Relaxed point defects in RbNaKBiTe3 (P213)

Each is one defect in a periodic cell, named by the atoms that it adds and removes. Nearby atoms may have rearranged, and its site needn't be the most stable one. Unless it was free, the lattice is the bulk crystal's, which may come from another functional.

One interstitial H atom (Bi8HK8Na8Rb8Te24, charge +1), loosely relaxed in r2SCAN+rVV10:
57
Lattice="10.1778 10.1778 0 10.1778 0 -10.1778 0 10.1778 -10.1778" pbc="T T T"
Rb 10.84 10.838 -19.826
Na 17.064 18.558 -18.598
Te 16.344 15.514 -17.628
Na 13.728 13.654 -17.075
Te 10.696 12.474 -16.582
Rb 19.583 15.982 -16.061
Bi 10.695 9.573 -15.661
Te 7.872 9.165 -15.519
H 9.521 12.918 -15.436
Te 12.904 16.328 -15.052
Bi 15.721 15.738 -14.81
Rb 14.527 9.463 -14.465
Rb 14.535 19.607 -14.494
Te 15.507 12.935 -14.168
Na 18.555 11.986 -13.456
K 12.161 13.366 -13.328
Na 8.188 11.918 -13.203
Te 11.185 10.044 -12.894
Te 9.118 4.892 -12.575
Te 9.081 14.966 -12.641
K 8.191 8.241 -12.106
Na 11.965 6.916 -11.968
Na 11.992 17.081 -11.994
Te 15.026 7.783 -11.253
Te 4.82 7.843 -11.183
Rb 5.812 14.517 -10.921
Rb 16.031 14.55 -10.913
Bi 14.801 10.59 -10.594
Bi 4.557 10.634 -10.514
Te 17.602 11.249 -10.406
Te 7.372 11.224 -10.245
Te 12.563 14.224 -9.987
Te 12.517 3.986 -9.922
Bi 9.721 4.688 -9.769
Bi 9.737 14.774 -9.815
Rb 10.917 10.965 -9.424
Te 9.993 7.496 -9.161
Te 9.932 17.58 -9.174
Na 6.949 8.347 -8.387
K 13.331 7.034 -8.254
K 3.131 7.045 -8.215
Te 14.189 10.389 -7.78
Te 3.8 10.497 -7.707
Te 6.154 5.323 -7.45
K 6.999 1.958 -7.054
K 6.974 12.106 -6.954
Na 13.425 13.463 -6.908
Te 10.365 12.574 -6.18
Rb 9.458 5.882 -5.898
Bi 10.561 9.755 -5.612
Te 7.76 9.087 -5.338
Te 2.663 6.183 -4.856
Bi 5.503 5.576 -4.651
Te 5.273 2.754 -4.051
K 1.919 3.156 -3.152
Te 11.227 9.936 -2.819
K 8.215 8.2 -1.988

One interstitial H atom (Bi8HK8Na8Rb8Te24, charge -1), loosely relaxed in r2SCAN+rVV10:
57
Lattice="10.1778 10.1778 0 10.1778 0 -10.1778 0 10.1778 -10.1778" pbc="T T T"
Rb 10.862 10.955 -19.575
Na 17.102 18.497 -18.397
Te 16.357 15.457 -17.701
Na 13.403 13.395 -16.992
Te 10.272 12.577 -16.311
Rb 19.635 16.136 -16.039
H 12.731 10.449 -15.832
Bi 10.964 9.848 -15.644
Te 7.606 8.944 -15.395
Te 12.915 16.382 -15.048
Bi 15.787 15.884 -14.905
Rb 14.652 9.462 -14.381
Rb 14.436 19.661 -14.444
Te 15.458 12.996 -14.266
Na 8.318 11.817 -13.541
Na 18.457 12.028 -13.46
K 12.107 13.327 -13.362
Te 11.255 9.974 -12.783
Te 9.114 4.877 -12.552
Te 9.087 15.019 -12.595
K 8.233 8.235 -12.124
Na 11.982 6.919 -11.967
Na 12.002 17.095 -11.999
Te 4.89 7.738 -11.227
Te 15.052 7.748 -11.184
Rb 16.006 14.488 -10.976
Rb 5.83 14.476 -10.948
Bi 4.712 10.572 -10.674
Bi 14.781 10.564 -10.576
Te 17.589 11.243 -10.377
Te 7.501 11.26 -10.401
Te 12.543 14.21 -9.982
Te 12.542 4.022 -9.937
Bi 9.722 14.835 -9.783
Bi 9.734 4.666 -9.74
Rb 10.883 10.977 -9.383
Te 9.998 17.636 -9.169
Te 9.977 7.474 -9.109
Na 6.884 8.339 -8.404
K 3.17 7.006 -8.248
K 13.343 6.998 -8.218
Te 3.986 10.382 -7.894
Te 14.086 10.387 -7.779
Te 6.176 5.256 -7.476
K 6.952 1.795 -6.971
K 6.977 12.1 -7.033
Na 13.425 13.468 -6.902
Te 10.347 12.62 -6.131
Rb 9.459 5.855 -5.858
Bi 10.613 9.805 -5.513
Te 7.821 9.09 -5.336
Te 2.731 6.205 -4.865
Bi 5.541 5.536 -4.673
Te 5.249 2.746 -4.031
K 1.909 3.184 -3.14
Te 11.175 10.005 -2.691
K 8.218 8.224 -1.928

One interstitial H atom (Bi8HK8Na8Rb8Te24, atomic moments summing to 0.7 μB), loosely relaxed in r2SCAN+rVV10:
57
Lattice="10.1778 10.1778 0 10.1778 0 -10.1778 0 10.1778 -10.1778" pbc="T T T"
Rb 11.058 10.976 -19.644
Na 17.092 18.564 -18.49
Te 16.305 15.517 -17.54
Na 13.434 13.534 -17.074
H 13.04 9.986 -16.874
Te 10.382 12.556 -16.345
Rb 19.577 16.05 -15.976
Bi 10.539 9.759 -15.656
Te 7.756 9.098 -15.399
Te 12.818 16.218 -15.087
Bi 15.64 15.7 -14.72
Rb 14.442 19.445 -14.748
Rb 14.529 9.391 -14.442
Te 15.465 12.887 -14.081
Na 18.533 12.004 -13.354
Na 8.326 11.957 -13.279
K 12.076 13.3 -13.317
Te 11.21 9.957 -12.852
Te 9.096 4.897 -12.518
Te 9.085 15.047 -12.491
Na 12.002 6.887 -11.973
K 8.21 8.248 -12.043
Na 11.998 17.051 -12.044
Te 4.834 7.733 -11.357
Bi 4.718 10.631 -11.376
Te 15.084 7.797 -11.197
Rb 5.865 14.519 -10.794
Rb 16.049 14.519 -10.848
Bi 14.895 10.628 -10.63
Te 17.696 11.262 -10.288
Te 7.297 11.187 -10.196
Te 12.544 4.114 -9.975
Te 12.559 14.261 -9.977
Bi 9.733 4.693 -9.703
Bi 9.763 14.895 -9.684
Rb 10.855 11.003 -9.445
Te 9.977 17.704 -9.052
Te 9.926 7.501 -9.047
K 3.179 7.063 -8.265
Na 6.861 8.403 -8.342
K 13.305 7.073 -8.234
Te 14.137 10.471 -7.852
Te 4.099 10.438 -7.784
Te 6.122 5.275 -7.398
K 6.981 1.922 -6.908
K 7.014 12.178 -6.853
Na 13.405 13.523 -6.939
Te 10.384 12.604 -6.158
Rb 9.358 5.849 -5.792
Bi 10.594 9.789 -5.533
Te 7.809 9.132 -5.231
Te 2.693 6.139 -4.875
Bi 5.484 5.475 -4.588
Te 5.263 2.622 -3.843
K 1.895 3.18 -3.151
Te 11.291 9.973 -2.73
K 8.276 8.26 -1.879
